Relaxed point defects in AgCuIn2Se4 (I-4)

Each is one defect in a periodic cell, named by the atoms that it adds and removes. Nearby atoms may have rearranged, and its site needn't be the most stable one. Unless it was free, the lattice is the bulk crystal's, which may come from another functional.

One Se vacancy (Ag6Cu6In12Se23, charge +2), relaxed in r2SCAN+rVV10:
47
Lattice="2.9551 -8.8654 -5.9166 2.9551 8.8654 -5.9166 8.8654 -2.9551 5.9166" pbc="T T T"
Cu 5.845 -3.1 -8.919
Cu 5.513 3.314 -8.478
In 9.278 -0.587 -8.395
Se 4.353 -4.283 -7.467
Se 7.182 -1.685 -7.467
Se 4.523 1.448 -7.527
In 6.315 -5.399 -6.338
Ag 3.009 2.954 -6.017
In 5.946 0.023 -5.899
In 5.856 5.894 -5.916
Ag 8.726 -3.122 -5.843
In 11.871 0.02 -5.791
Se 10.23 -1.448 -4.407
Se 7.568 1.347 -4.397
Se 4.36 4.473 -4.366
Se 13.396 -4.539 -4.339
Se 4.37 -1.314 -4.333
Se 7.383 -4.653 -4.169
In 6.031 2.934 -3.059
In 11.754 -3.019 -2.986
Cu 8.916 -0.043 -2.961
Cu 2.96 0.097 -2.995
Cu 8.785 5.985 -2.957
Cu 8.933 -6.044 -2.922
In 5.848 -2.905 -2.925
Se 10.198 -10.336 -1.586
Se 10.171 -4.521 -1.564
Se 7.474 -1.379 -1.581
Se 1.641 -1.342 -1.583
Se 10.272 1.413 -1.607
Se 4.372 1.465 -1.631
Se 7.463 4.524 -1.553
Se 7.492 -7.377 -1.53
Se 4.359 -4.524 -1.507
Ag 11.507 5.62 -0.329
Ag 5.963 0.105 -0.074
Ag 5.989 -5.898 0.015
In 8.825 -2.93 0
In 8.907 2.955 -0.031
Ag 11.784 -5.733 0.055
Se 4.558 -1.544 1.414
Se 10.448 -1.542 1.489
Se 7.354 1.572 1.526
Se 10.449 -7.385 1.573
Se 7.278 -4.279 1.59
In 8.875 -0.043 2.888
In 8.857 -5.828 2.964

One Se vacancy (Ag6Cu6In12Se23, charge -2), relaxed in r2SCAN+rVV10:
47
Lattice="2.9551 -8.8654 -5.9166 2.9551 8.8654 -5.9166 8.8654 -2.9551 5.9166" pbc="T T T"
In 8.259 0.32 -9.08
Cu 5.955 -2.788 -8.963
Cu 5.61 3.185 -8.578
Se 4.574 -4.297 -7.687
Se 7.351 -1.676 -7.366
Se 4.523 1.445 -7.424
In 5.328 -6.288 -5.976
Ag 3.015 -3.035 -6.029
In 11.772 -0.045 -5.999
In 5.962 -0.139 -5.878
Ag 2.997 2.984 -5.89
Ag 8.813 -3.219 -5.795
Ag 3.587 -8.319 -5.471
Se 7.198 -4.802 -4.473
Se 13.534 -4.307 -4.521
Se 10.243 -1.451 -4.378
Se 7.477 1.376 -4.376
Se 4.421 4.579 -4.383
Se 4.313 -1.459 -4.349
Cu 8.77 -5.924 -3.015
In 5.924 -3.08 -3.044
In 11.838 -3.004 -3.005
Cu 8.868 -0.028 -2.974
Cu 2.985 0.003 -2.941
In 5.925 2.966 -2.944
Se 7.467 -7.44 -1.688
Se 10.225 -4.563 -1.637
Se 7.447 -1.461 -1.609
Se 10.29 1.4 -1.598
Se 4.346 1.454 -1.589
Se 7.551 4.536 -1.587
Se 4.374 -4.558 -1.5
Se 1.58 -1.325 -1.454
Se 10.435 -10.465 -1.439
Ag 6.09 -6.016 -0.01
In 8.887 -2.975 -0.041
Ag 5.828 -0.061 -0.022
In 8.969 3.01 -0.012
In 3.102 -2.862 0.059
Se 10.415 -7.495 1.527
Se 10.414 -1.579 1.539
Se 7.319 1.615 1.461
Se 7.343 -4.326 1.583
Se 4.46 -1.451 1.712
In 8.831 0.052 2.928
In 8.951 -5.862 2.997
Cu 5.981 -2.832 2.989

One Se vacancy (Ag6Cu6In12Se23, charge +1, atomic moments summing to 0.7 μB), loosely relaxed in r2SCAN+rVV10:
47
Lattice="2.9551 -8.8654 -5.9166 2.9551 8.8654 -5.9166 8.8654 -2.9551 5.9166" pbc="T T T"
Cu 5.802 -3.216 -8.91
Cu 5.506 3.304 -8.47
In 9.611 -1.009 -8.066
Se 7.114 -1.792 -7.461
Se 4.551 1.423 -7.516
Se 4.255 -4.308 -7.437
In 6.49 -5.057 -6.497
In 5.951 -0.081 -5.921
In 5.888 5.919 -5.926
Ag 8.756 -3.153 -5.808
Ag 2.949 -2.734 -5.789
Se 7.578 1.315 -4.47
Se 10.284 -1.463 -4.403
Se 4.374 4.458 -4.408
Se 13.401 -4.587 -4.338
Se 4.368 -1.272 -4.238
Se 7.391 -4.683 -4.127
In 6.021 2.858 -3.126
In 11.787 -3.035 -2.974
Cu 8.905 -0.069 -3.012
Cu 2.896 0.149 -2.957
Cu 8.681 6.037 -2.996
In 5.868 -2.927 -2.915
Cu 8.978 -6.049 -2.849
Se 10.133 -10.326 -1.583
Se 7.455 -7.352 -1.571
Se 7.47 -1.354 -1.588
Se 1.602 -1.326 -1.564
Se 10.255 1.408 -1.648
Se 4.306 1.571 -1.631
Se 7.446 4.457 -1.598
Se 4.356 -4.538 -1.512
Se 10.198 -4.495 -1.519
Ag 11.441 5.634 -0.33
Ag 11.876 0.009 -0.16
Ag 5.95 0.206 -0.152
Ag 6.037 -5.871 0.016
In 8.81 -2.9 -0.004
In 8.9 2.928 -0.038
In 8.871 -8.735 0.101
Se 4.544 -1.466 1.303
Se 10.439 -1.507 1.464
Se 7.345 1.574 1.536
Se 10.442 -7.368 1.601
Se 7.266 -4.231 1.609
In 8.844 -0.073 2.904
In 8.841 -5.798 2.961

One Se vacancy (Ag6Cu6In12Se23, charge -1, atomic moments summing to 0.7 μB), relaxed in r2SCAN+rVV10:
47
Lattice="2.9551 -8.8654 -5.9166 2.9551 8.8654 -5.9166 8.8654 -2.9551 5.9166" pbc="T T T"
Cu 5.925 -2.845 -8.905
Cu 5.545 3.262 -8.579
Se 4.575 -4.365 -7.588
Se 4.513 1.475 -7.46
Se 7.354 -1.599 -7.435
In 11.734 -0.046 -6.008
In 5.43 -6.278 -5.874
In 5.956 -0.077 -5.9
Ag 2.988 2.978 -5.899
Ag 8.779 -3.163 -5.826
Ag 3.612 -8.317 -5.416
Se 7.222 -4.762 -4.455
Se 13.544 -4.336 -4.478
Se 4.318 -1.428 -4.379
Se 10.221 -1.44 -4.383
Se 4.394 4.564 -4.36
Se 7.456 1.393 -4.35
In 5.521 -8.719 -3.293
Cu 8.797 -5.942 -3.04
In 5.904 -3.036 -3.043
In 11.826 -2.995 -3.017
Cu 8.867 -0.01 -2.967
Cu 2.962 -0.015 -2.943
In 5.901 2.97 -2.911
Se 7.428 -7.433 -1.727
Se 10.216 -4.553 -1.652
Se 7.455 -1.453 -1.617
Se 4.317 1.425 -1.562
Se 10.286 1.409 -1.593
Se 7.535 4.535 -1.559
Se 4.366 -4.556 -1.53
Se 10.458 -10.458 -1.394
Se 1.569 -1.335 -1.447
Ag 11.859 -5.958 -0.116
Ag 6.042 -6.024 -0.019
In 8.885 -2.97 -0.047
In 3.06 -2.915 0.039
Ag 5.874 -0.034 -0.031
In 8.98 3.016 -0.006
Se 10.368 -7.465 1.489
Se 10.416 -1.585 1.538
Se 7.35 1.603 1.475
Se 7.321 -4.326 1.557
Se 4.535 -1.534 1.654
In 8.849 0.03 2.932
In 8.917 -5.845 2.986
Cu 6.03 -2.873 3.039

One In vacancy (Ag6Cu6In11Se24, charge -3), relaxed in r2SCAN+rVV10:
47
Lattice="2.9551 -8.8654 -5.9166 2.9551 8.8654 -5.9166 8.8654 -2.9551 5.9166" pbc="T T T"
Cu 5.984 -3.053 -8.969
In 8.859 -0.046 -8.874
Cu 5.895 2.95 -8.813
Se 4.533 -4.36 -7.459
Se 7.266 -1.567 -7.476
Se 4.514 1.542 -7.403
In 5.991 -6.039 -6.012
Ag 8.978 -3.055 -6.021
In 11.808 -0.014 -5.927
Ag 2.963 8.849 -5.91
In 6.067 0.078 -5.813
Ag 8.76 2.805 -5.825
Ag 3.046 3.129 -5.776
In 5.78 5.843 -5.804
Se 13.374 -4.573 -4.354
Se 7.434 -4.525 -4.382
Se 4.364 -1.373 -4.377
Se 10.261 -1.41 -4.359
Se 4.365 -7.28 -4.337
Se 7.309 1.502 -4.158
Se 4.565 4.4 -4.153
Cu 8.826 0.07 -3.06
Cu 8.878 -5.915 -3.006
In 5.879 -2.961 -2.96
In 11.876 -2.948 -2.96
Cu 3.045 0.065 -2.865
In 11.78 2.954 -2.924
Cu 8.779 5.868 -2.874
Se 4.455 1.592 -1.752
Se 7.365 4.348 -1.745
Se 10.254 -10.408 -1.589
Se 7.474 -7.302 -1.568
Se 10.242 -4.491 -1.58
Se 1.596 -1.414 -1.584
Se 7.484 -1.396 -1.582
Se 4.329 -4.49 -1.514
Se 10.25 1.372 -1.53
Ag 5.762 0.087 -0.133
In 8.782 3.077 -0.118
Ag 11.813 -5.907 0.005
In 8.844 -2.943 0.008
Se 4.521 -1.55 1.525
Se 7.32 1.559 1.497
Se 10.396 -7.492 1.574
Se 7.282 -4.347 1.552
Se 10.433 -1.582 1.559
In 8.887 0.038 2.93

One In vacancy (Ag6Cu6In11Se24, charge -2, atomic moments summing to 0.8 μB), relaxed in r2SCAN+rVV10:
47
Lattice="2.9551 -8.8654 -5.9166 2.9551 8.8654 -5.9166 8.8654 -2.9551 5.9166" pbc="T T T"
Cu 5.935 -3.01 -8.931
In 8.857 -0.041 -8.881
Cu 5.903 2.946 -8.822
Se 4.53 -4.367 -7.452
Se 7.268 -1.561 -7.457
Se 4.525 1.539 -7.411
In 6.005 -6.044 -6.006
Ag 8.965 -3.057 -6.036
In 11.807 -0.004 -5.93
In 6.037 0.075 -5.792
Ag 8.789 2.818 -5.846
Ag 3.023 3.095 -5.819
In 5.798 5.851 -5.81
Se 13.376 -4.551 -4.371
Se 7.438 -4.519 -4.384
Se 4.358 -1.377 -4.36
Se 10.255 -1.425 -4.37
Se 4.369 -7.283 -4.345
Se 7.388 1.469 -4.169
Se 4.466 4.438 -4.186
Cu 8.878 -5.917 -3.021
In 5.878 -2.975 -2.953
Cu 8.859 0.02 -3.007
In 11.867 -2.958 -2.944
In 11.796 2.957 -2.932
Cu 8.801 5.86 -2.869
Cu 3.069 0.078 -2.839
Se 4.482 1.631 -1.781
Se 7.368 4.355 -1.756
Se 10.254 -10.4 -1.588
Se 7.475 -7.301 -1.578
Se 10.234 -4.504 -1.581
Se 1.606 -1.414 -1.583
Se 7.465 -1.404 -1.557
Se 4.325 -4.504 -1.506
Se 10.243 1.392 -1.529
Ag 5.721 0.091 -0.141
In 8.76 3.076 -0.1
Ag 11.813 -5.901 0.01
In 8.857 -2.947 0.018
Ag 0.018 0 -0.015
Se 4.524 -1.563 1.539
Se 7.306 1.548 1.487
Se 10.401 -7.498 1.575
Se 7.289 -4.348 1.558
Se 10.445 -1.586 1.568
In 8.882 0.037 2.924

One interstitial Se atom (Ag6Cu6In12Se25, charge -2), loosely relaxed in r2SCAN+rVV10:
49
Lattice="2.9551 -8.8654 -5.9166 2.9551 8.8654 -5.9166 8.8654 -2.9551 5.9166" pbc="T T T"
Cu 5.918 2.796 -8.871
In 8.905 -0.121 -8.716
Cu 6.182 -3.25 -8.48
Se 4.496 1.403 -7.496
Se 7.37 -1.639 -7.265
Se 4.739 -4.592 -7.051
Ag 8.951 2.789 -5.968
In 5.854 -0.062 -5.86
In 5.869 5.778 -5.912
Ag 3 -3.104 -5.799
In 11.944 -0.565 -5.841
Ag 9 -3.047 -5.699
In 6.134 -6.118 -5.609
Se 12.899 -3.048 -5.334
Se 4.289 4.417 -4.378
Se 4.411 -7.513 -4.274
Se 4.293 -1.387 -4.265
Se 7.409 1.377 -4.344
Se 7.551 -4.577 -4.105
Se 10.09 -1.327 -4.072
Se 12.991 -5.772 -3.642
In 11.775 -3.148 -3.007
Cu 2.765 0.08 -2.963
In 11.763 2.752 -3.048
In 5.84 -3.015 -2.928
In 5.877 2.948 -2.95
Cu 8.932 -6.104 -2.791
Cu 8.669 0.061 -2.798
Se 1.591 -1.618 -1.689
Se 7.418 4.644 -1.722
Se 4.283 1.362 -1.619
Se 4.332 -4.653 -1.537
Se 7.393 -1.492 -1.482
Se 10.101 1.492 -1.508
Se 7.618 -7.586 -1.405
Se 10.261 -4.619 -1.414
Ag 0.427 0.442 -0.663
Ag 11.78 -0.018 -0.178
Ag 5.707 -0.143 -0.046
In 8.811 3.26 -0.007
In 8.884 -2.975 0.052
Se 6.981 1.701 1.212
Se 10.39 -7.701 1.542
Se 7.311 -4.426 1.542
Se 10.379 -1.448 1.509
Se 4.416 -1.67 1.558
In 8.995 0.631 2.651
Cu 6.048 -2.859 2.887
Se 7.516 -1.183 3.843

One interstitial Ag atom (Ag7Cu6In12Se24, charge +1), relaxed in r2SCAN+rVV10:
49
Lattice="2.9551 -8.8654 -5.9166 2.9551 8.8654 -5.9166 8.8654 -2.9551 5.9166" pbc="T T T"
Cu 5.939 -2.955 -8.898
Cu 5.904 2.92 -8.857
Se 4.59 -4.363 -7.486
Se 7.286 -1.542 -7.501
Se 4.499 1.579 -7.444
In 5.927 -5.952 -5.92
Ag 2.97 -3.022 -5.939
Ag 8.858 -2.895 -5.907
In 5.927 0.017 -5.931
In 11.789 -0.008 -5.899
Ag 8.844 2.901 -5.904
Se 4.361 -7.296 -4.355
Se 7.458 -4.512 -4.402
Se 4.334 -1.393 -4.422
Se 4.337 4.52 -4.396
Se 10.277 -7.192 -4.304
Se 13.407 -4.485 -4.332
Se 10.249 -1.368 -4.313
Se 7.463 1.357 -4.322
In 5.787 -3.049 -3.053
In 5.915 -8.882 -2.985
In 5.915 2.982 -2.996
Cu 8.739 -5.834 -2.892
In 11.832 -2.931 -2.949
Cu 3.107 -0.064 -2.871
Cu 8.872 0.016 -2.875
Se 7.455 -1.557 -1.651
Se 10.214 -10.428 -1.553
Se 7.462 -7.338 -1.562
Se 10.289 -4.563 -1.593
Se 4.411 1.413 -1.55
Se 10.268 1.568 -1.622
Se 7.44 4.589 -1.603
Se 4.316 -4.553 -1.545
Se 1.599 -1.364 -1.545
Ag 11.816 -11.79 -0.004
In 8.863 -3.094 -0.025
In 2.965 -2.958 -0.005
Ag 6.007 -0.005 -0.012
Ag 11.719 -0.003 0.003
In 8.861 3.136 -0.014
Ag 8.864 -0.008 0.127
Se 10.449 -7.525 1.545
Se 4.531 -1.554 1.52
Se 7.283 -4.374 1.558
Se 10.415 -1.68 1.639
In 8.991 -5.843 2.871
Cu 5.912 -2.931 2.921
In 8.865 0.004 3.084

One interstitial In atom (Ag6Cu6In13Se24, charge +3), relaxed in r2SCAN+rVV10:
49
Lattice="2.9551 -8.8654 -5.9166 2.9551 8.8654 -5.9166 8.8654 -2.9551 5.9166" pbc="T T T"
Cu 6.042 -2.849 -8.925
Cu 5.853 2.965 -8.853
Se 7.324 -1.485 -7.447
Se 4.493 1.612 -7.404
Se 4.788 -4.127 -7.312
In 5.815 5.859 -5.985
Ag 8.84 -2.954 -5.925
In 5.902 0.034 -5.894
In 11.687 0.049 -5.859
Ag 8.747 2.885 -5.935
In 5.986 -5.891 -5.793
Ag 3.003 -2.974 -5.755
Se 4.284 -7.242 -4.381
Se 13.403 -4.54 -4.372
Se 4.317 4.5 -4.382
Se 7.51 -4.468 -4.272
Se 10.224 -1.423 -4.32
Se 4.318 -1.285 -4.3
Se 7.479 1.342 -4.285
Cu 8.892 -5.962 -2.999
In 5.819 -2.948 -2.968
In 11.933 -2.883 -3.006
Cu 2.8 0.079 -3
In 5.954 3.013 -3.013
In 5.826 -8.734 -2.913
Cu 8.885 -0.023 -2.896
In 11.813 2.926 -2.914
Cu 8.885 5.886 -2.95
Se 10.492 -4.698 -1.732
Se 4.229 1.53 -1.681
Se 7.476 -7.25 -1.567
Se 4.304 -4.521 -1.57
Se 1.533 -1.377 -1.583
Se 10.285 -10.3 -1.53
Se 7.539 -1.495 -1.496
Se 10.264 1.368 -1.532
Se 7.499 4.544 -1.544
In 9.048 -3.315 -0.229
Ag 5.623 0.021 -0.221
In 8.914 2.968 -0.034
Ag 11.813 5.898 -0.002
Ag 11.695 -0.095 0.123
In 7.275 -1.381 1.422
Se 7.302 -4.393 1.467
Se 10.373 -7.492 1.564
Se 4.361 -1.559 1.571
Se 10.108 -1.556 1.595
Se 7.355 1.483 1.567
In 9.043 0.334 3.329

One interstitial In atom (Ag6Cu6In13Se24, charge +1), loosely relaxed in r2SCAN+rVV10:
49
Lattice="2.9551 -8.8654 -5.9166 2.9551 8.8654 -5.9166 8.8654 -2.9551 5.9166" pbc="T T T"
Cu 5.891 -2.798 -8.647
Se 4.488 -4.342 -7.394
Se 4.497 1.673 -7.43
Se 7.279 -1.394 -7.337
Ag 2.963 -8.774 -5.879
In 5.906 -5.893 -5.859
Ag 8.81 -2.953 -5.936
Ag 8.803 2.928 -5.861
In 5.808 0.107 -5.827
Se 4.313 -1.406 -4.354
Se 10.277 -1.419 -4.388
Se 4.353 -7.258 -4.294
Se 7.481 -4.519 -4.34
Se 13.435 -4.417 -4.268
Se 7.463 1.34 -4.298
Se 4.779 4.821 -4.023
Cu 8.836 -5.942 -2.956
In 5.903 -2.955 -2.992
Cu 8.864 -0.153 -2.967
In 5.917 -8.829 -2.921
Cu 2.957 -5.85 -2.93
In 11.828 -2.894 -2.911
Cu 2.947 -0.079 -2.937
Cu 8.847 5.955 -2.919
In 6.05 2.896 -2.802
Se 10.072 1.587 -1.794
Se 10.215 -4.495 -1.613
Se 4.251 1.455 -1.608
Se 10.235 -10.401 -1.53
Se 7.464 -7.269 -1.511
Se 4.36 -4.491 -1.546
Se 1.545 -1.376 -1.494
Se 7.417 -1.4 -1.539
Se 7.539 4.556 -1.457
Ag 10.959 -0.641 -0.759
Ag 5.841 0.102 -0.071
In 8.855 -8.83 0.016
Ag 11.726 -5.851 -0.002
In 8.73 -3.065 -0.042
In 3.101 -2.837 -0.028
In 8.879 3.014 0.119
In 11.14 1.263 1.281
Se 10.429 -7.473 1.569
Se 7.229 -4.35 1.597
Se 10.317 -1.751 1.582
Se 4.59 -1.454 1.598
Se 7.247 1.573 1.552
In 8.919 -5.849 2.911
In 8.802 0.005 2.964

One interstitial In atom (Ag6Cu6In13Se24, charge +2, atomic moments summing to 0.7 μB), loosely relaxed in r2SCAN+rVV10:
49
Lattice="2.9551 -8.8654 -5.9166 2.9551 8.8654 -5.9166 8.8654 -2.9551 5.9166" pbc="T T T"
Cu 5.878 -2.902 -8.793
In 8.848 0.021 -8.844
Se 4.495 -4.363 -7.426
Se 7.232 -1.467 -7.423
Se 4.531 1.626 -7.423
Ag 2.987 -8.775 -5.888
In 5.913 -5.897 -5.851
Ag 8.785 -2.864 -5.879
In 11.762 0.034 -5.86
Ag 8.829 2.97 -5.864
In 5.883 0.064 -5.824
Se 4.344 -7.254 -4.298
Se 7.489 -4.515 -4.338
Se 13.418 -4.463 -4.349
Se 4.337 -1.388 -4.346
Se 10.281 -1.421 -4.296
Se 7.533 1.344 -4.284
Se 4.707 4.714 -4.191
In 5.922 -2.95 -2.983
Cu 2.974 -0.001 -2.969
Cu 8.817 -5.932 -2.928
Cu 2.954 -5.85 -2.922
In 11.864 -2.96 -2.891
Cu 8.939 -0.064 -2.84
In 6.019 2.867 -2.843
Se 4.369 -4.49 -1.558
Se 10.234 -4.531 -1.574
Se 4.285 1.439 -1.569
Se 10.133 1.659 -1.616
Se 10.176 -10.432 -1.479
Se 7.441 -7.293 -1.511
Se 7.44 -1.388 -1.521
Se 1.569 -1.319 -1.538
Se 7.426 4.624 -1.527
Ag 10.967 -0.725 -0.846
In 3.105 -2.807 -0.088
Ag 11.78 -5.88 0.032
In 8.776 -3.034 -0.038
Ag 5.865 0.067 -0.026
In 8.699 3.142 0.11
In 11.097 1.199 1.17
Se 10.421 -7.483 1.58
Se 7.273 -4.328 1.602
Se 10.329 -1.62 1.624
Se 4.559 -1.486 1.599
Se 7.249 1.577 1.582
In 8.958 -5.82 2.907
Cu 5.897 -2.919 2.975
In 8.72 0.007 3.073

Se in place of one Ag atom (Ag5Cu6In12Se25, charge +3), loosely relaxed in r2SCAN+rVV10:
48
Lattice="2.9551 -8.8654 -5.9166 2.9551 8.8654 -5.9166 8.8654 -2.9551 5.9166" pbc="T T T"
Se 5.835 -0.038 -11.651
Cu 5.931 -2.943 -8.873
In 8.896 -0.144 -8.804
Se 4.488 -4.304 -7.516
Se 7.262 -1.585 -7.411
Se 4.546 1.587 -7.445
In 5.929 -5.872 -6.048
Ag 8.784 -3.085 -5.88
In 5.882 0.011 -5.861
In 11.74 0.052 -5.851
Ag 8.884 2.888 -5.935
Ag 2.966 2.977 -5.887
In 5.963 5.846 -5.893
Se 4.308 -1.421 -4.354
Se 10.182 -1.423 -4.4
Se 4.35 -7.316 -4.327
Se 7.376 -4.604 -4.322
Se 13.369 -4.501 -4.282
Se 7.475 1.378 -4.344
Se 4.362 4.537 -4.349
Cu 2.974 -5.93 -2.964
Cu 8.865 -5.89 -2.969
Cu 2.982 0.03 -2.999
Cu 8.873 -0.011 -2.962
In 5.942 2.968 -2.971
In 5.901 -2.932 -2.934
In 11.731 -2.805 -2.854
Se 10.177 -10.352 -1.613
Se 7.492 -7.326 -1.633
Se 4.354 -4.553 -1.581
Se 10.242 -4.509 -1.587
Se 1.681 -1.404 -1.619
Se 7.478 -1.381 -1.561
Se 4.368 1.394 -1.582
Se 10.296 1.372 -1.594
Se 7.487 4.556 -1.57
In 8.859 2.915 -0.125
Ag 11.768 -5.917 -0.009
In 8.845 -2.956 -0.019
Ag 5.975 0.079 0.007
Se 7.288 -4.355 1.525
Se 10.43 -1.583 1.526
Se 4.557 -1.545 1.505
Se 10.42 -7.491 1.57
Se 7.355 1.643 1.56
In 8.852 -5.897 2.923
Cu 5.942 -2.924 2.92
In 8.911 0.018 2.882

Se in place of one Ag atom (Ag5Cu6In12Se25, charge +1), loosely relaxed in r2SCAN+rVV10:
48
Lattice="2.9551 -8.8654 -5.9166 2.9551 8.8654 -5.9166 8.8654 -2.9551 5.9166" pbc="T T T"
Cu 5.82 3.023 -8.864
Cu 5.923 -3.055 -8.769
In 8.87 -0.057 -8.826
Se 4.432 -4.368 -7.471
Se 4.518 1.568 -7.469
Se 7.279 -1.583 -7.443
In 5.887 -5.884 -5.989
Ag 8.865 -3.019 -5.9
In 5.901 0.002 -5.91
Ag 8.871 2.941 -5.907
Ag 2.955 2.977 -5.912
In 5.946 5.874 -5.89
Se 3.497 8.346 -5.454
Se 7.397 -4.542 -4.367
Se 4.315 -1.374 -4.372
Se 10.24 -1.359 -4.411
Se 7.459 1.384 -4.358
Se 4.351 4.529 -4.352
Se 4.349 -7.243 -4.272
Se 13.35 -4.629 -4.231
Cu 8.829 -5.894 -2.984
In 5.875 -2.936 -2.969
In 11.776 -2.859 -2.965
Cu 8.875 0.01 -2.974
Cu 2.967 0.098 -3.034
In 5.918 2.963 -2.968
Se 1.682 -1.458 -1.689
Se 7.466 -7.289 -1.587
Se 4.342 -4.542 -1.581
Se 10.237 -4.494 -1.627
Se 7.477 -1.394 -1.602
Se 4.341 1.412 -1.566
Se 10.256 1.407 -1.579
Se 7.494 4.559 -1.622
Se 10.304 -10.436 -1.513
In 8.863 -8.871 -0.081
In 8.841 2.977 -0.084
Ag 11.746 -5.879 0.006
In 8.863 -2.949 -0.043
Ag 5.96 0.027 -0.018
Se 10.353 -7.459 1.537
Se 7.253 -4.268 1.527
Se 4.516 -1.521 1.521
Se 10.376 -1.531 1.526
Se 7.309 1.639 1.529
In 8.764 -5.889 2.869
In 8.775 -0.012 2.931
Cu 5.934 -2.817 2.961

Se in place of one Cu atom (Ag6Cu5In12Se25, charge +1), relaxed in r2SCAN+rVV10:
48
Lattice="2.9551 -8.8654 -5.9166 2.9551 8.8654 -5.9166 8.8654 -2.9551 5.9166" pbc="T T T"
Se 5.374 2.293 -9.29
Cu 5.897 -2.983 -8.867
In 8.95 -0.072 -8.831
Se 7.254 -1.526 -7.501
Se 4.539 -4.347 -7.449
Se 4.192 1.404 -7.269
In 11.752 -0.044 -5.951
In 6.004 -5.83 -5.911
Ag 3.038 -2.892 -5.875
Ag 8.816 -2.933 -5.948
In 6.01 0.015 -5.85
Se 4.543 -7.605 -4.635
Se 10.234 -1.404 -4.354
Se 7.537 1.472 -4.378
Se 13.362 -4.557 -4.331
Se 7.511 -4.499 -4.299
Se 4.442 -1.357 -4.323
Se 4.452 4.621 -4.33
In 11.668 -3.107 -3.003
Cu 3.055 0.047 -2.966
Cu 8.888 0.047 -2.999
In 5.95 2.984 -2.954
Cu 8.884 5.888 -2.951
Cu 8.833 -5.965 -2.933
In 5.995 -2.9 -2.866
In 11.8 3.071 -2.857
Se 10.237 -10.405 -1.571
Se 4.337 -4.418 -1.647
Se 1.677 -1.374 -1.593
Se 4.394 1.445 -1.555
Se 10.245 1.44 -1.576
Se 7.425 -7.298 -1.529
Se 10.183 -4.602 -1.482
Se 7.575 -1.327 -1.536
Se 7.49 4.54 -1.538
Ag 11.693 5.717 -0.161
Ag 5.871 -5.743 -0.068
In 3.074 -2.913 -0.011
In 8.903 -2.912 0.034
Ag 5.947 0.029 -0.01
In 8.834 2.952 0.013
Ag 11.73 0.233 0.177
Se 10.319 -7.397 1.491
Se 7.331 -4.314 1.559
Se 4.607 -1.557 1.571
Se 10.469 -1.551 1.599
Se 7.319 1.567 1.598
In 8.886 0.004 2.983

Se in place of one In atom (Ag6Cu6In11Se25, charge +1), relaxed in r2SCAN+rVV10:
48
Lattice="2.9551 -8.8654 -5.9166 2.9551 8.8654 -5.9166 8.8654 -2.9551 5.9166" pbc="T T T"
Cu 5.968 -2.951 -8.871
Cu 5.904 2.944 -8.873
Se 4.53 -4.328 -7.48
Se 7.347 -1.559 -7.517
Se 4.533 1.584 -7.494
Se 5.897 -0.055 -5.952
In 5.901 -5.874 -5.909
Ag 8.872 -2.993 -5.937
Ag 2.997 -2.93 -5.87
Ag 8.827 2.903 -5.88
Se 4.355 -7.296 -4.374
Se 13.392 -4.541 -4.36
Se 10.273 -1.4 -4.371
Se 4.348 4.509 -4.385
Se 7.465 -4.516 -4.341
Se 4.314 -1.344 -4.273
Se 7.455 1.333 -4.329
In 5.954 -8.81 -2.987
Cu 8.88 -5.898 -2.956
In 11.823 -2.979 -2.971
Cu 8.849 -0.026 -2.971
In 5.917 -2.962 -2.934
Cu 2.92 0.033 -2.923
In 5.871 2.947 -2.949
Se 10.258 -10.428 -1.572
Se 4.346 -4.523 -1.553
Se 1.569 -1.421 -1.576
Se 10.213 1.406 -1.6
Se 7.485 4.493 -1.598
Se 7.502 -7.29 -1.547
Se 10.264 -4.518 -1.548
Se 7.475 -1.409 -1.538
Se 4.324 1.409 -1.53
In 8.879 -8.876 -0.01
In 2.968 -2.955 0
In 8.867 -2.971 0.008
Ag 0.006 -0.011 -0.004
Ag 5.898 -0.007 0.011
Ag 11.783 0.012 -0.042
In 8.851 2.955 0.005
Se 7.294 -4.36 1.546
Se 10.43 -7.49 1.564
Se 4.513 -1.582 1.575
Se 10.406 -1.555 1.559
Se 7.298 1.573 1.558
In 8.858 -5.917 2.938
Cu 5.925 -2.96 2.953
In 8.861 0.021 2.965

Ag in place of one Se atom (Ag7Cu6In12Se23, charge +1), relaxed in r2SCAN+rVV10:
48
Lattice="2.9551 -8.8654 -5.9166 2.9551 8.8654 -5.9166 8.8654 -2.9551 5.9166" pbc="T T T"
Cu 6.001 -3.032 -8.778
Cu 5.524 3.477 -8.555
Se 4.711 1.438 -7.662
Se 7.401 -1.593 -7.462
Se 4.607 -4.456 -7.403
Ag 3.15 2.903 -6.088
Ag 3.04 -2.913 -6.04
In 11.762 -0.025 -5.966
In 6.017 -0.05 -5.888
Ag 8.912 2.868 -5.911
In 5.914 5.954 -5.862
Ag 8.84 -3.131 -5.828
In 5.641 -6.22 -5.692
Se 7.322 -4.646 -4.361
Se 4.361 -1.373 -4.393
Se 10.231 -1.402 -4.386
Se 4.363 4.493 -4.372
Se 13.458 -4.57 -4.299
Se 7.443 1.426 -4.31
Ag 3.742 -7.301 -3.993
In 5.856 -8.803 -3.06
Cu 8.894 -5.88 -3.022
In 11.789 -2.988 -3.031
In 5.917 -2.939 -2.987
Cu 8.879 0.03 -2.976
Cu 3.021 0.077 -2.999
In 5.869 2.967 -2.86
Se 10.303 -10.364 -1.6
Se 7.495 -7.307 -1.639
Se 10.245 -4.499 -1.596
Se 1.645 -1.376 -1.609
Se 7.5 -1.393 -1.602
Se 10.317 1.387 -1.603
Se 7.537 4.516 -1.555
Se 4.381 -4.467 -1.49
Se 4.297 1.404 -1.475
Ag 11.694 5.755 -0.153
In 8.899 -2.914 -0.024
Ag 5.959 0.004 -0.019
In 8.945 2.945 -0.025
Se 10.387 -7.396 1.434
Se 7.303 -4.299 1.513
Se 10.507 -1.524 1.474
Se 7.365 1.592 1.532
Se 4.535 -1.526 1.568
In 8.858 -5.844 2.931
Cu 5.938 -2.928 2.941
In 8.96 0.049 2.903
